Relaxed structures: Fm-3m LaSe(100) on Pm-3m RuAl(100)

1 cell of LaSe(100) on 2 of RuAl(100), with [01-1] along [011]; the film is strained by −2.1% and −2.1% in the plane and +0.7% along its normal. The learned potential PET-MAD placed the film on the substrate, for up to three pairs of terminations. DFT then relaxed up to 6 Å on each side of the interface, with the rest of the substrate held and the rest of the film rigid, and the same atoms of each slab alone.

The interface (8 Al, 4 La, 8 Ru and 4 Se atoms), relaxed in r2SCAN+rVV10:
24
Lattice="2.9786 2.9786 0 -2.9786 2.9786 0 0 0 35.84" pbc="T T F"
Al -1.488 1.49 7.011
Al 1.49 1.49 7.011
Ru 0.001 2.977 8.277
Ru 0.001 5.956 8.277
Al -1.488 1.489 9.834
Al -1.488 4.468 9.834
Ru -2.978 2.978 11.283
Ru 0 2.978 11.283
Al -1.489 1.501 12.757
Al -1.49 4.457 12.757
Ru 0.024 2.98 14.257
Ru 2.954 2.979 14.257
Al -1.49 1.577 15.707
Al -1.49 4.386 15.707
Ru 0.15 2.983 17.198
Ru 2.826 2.982 17.198
La -1.492 3.074 19.315
Se 1.487 3.061 19.575
Se -1.494 3.056 22.549
La 1.485 3.056 22.624
Se 1.484 3.058 25.605
La -1.494 3.059 25.653
La 1.48 3.064 28.519
Se -1.498 3.064 28.844

The strained slab of Fm-3m LaSe(100) alone (4 La and 4 Se atoms), relaxed in r2SCAN+rVV10:
8
Lattice="2.9786 2.9786 0 -2.9786 2.9786 0 0 0 23.04" pbc="T T F"
Se 1.479 3.068 6.778
La -1.499 3.068 7.141
La 1.482 3.065 9.979
Se -1.497 3.065 10.05
Se 1.482 3.063 13.01
La -1.496 3.063 13.059
La 1.479 3.068 15.924
Se -1.499 3.068 16.249
